Relaxed structures: Mg2AsH

In Mg2AsH, one As atom in 8 was replaced by Se or Te. All runs used one cell of 32 atoms, in which the atoms and the lattice relaxed.

Te substituting for As in Mg2AsH (P4/mmm), 1 in 8, relaxed in PBEsol (VASP):
{"group": "I4/mmm", "cell": {"a": 8.458, "c": 14.789}, "sites": [["As", "2a", 0, 0, 0], ["As", "4c", 0, 0.5, 0], ["As", "4d", 0, 0.5, 0.25], ["As", "4e", 0, 0, 0.2485], ["H", "16m", 0.2496, 0.2496, 0.3736], ["Mg", "16n", 0, 0.2496, 0.1214], ["Mg", "16n", 0, 0.256, 0.3649], ["Te", "2b", 0, 0, 0.5]]}
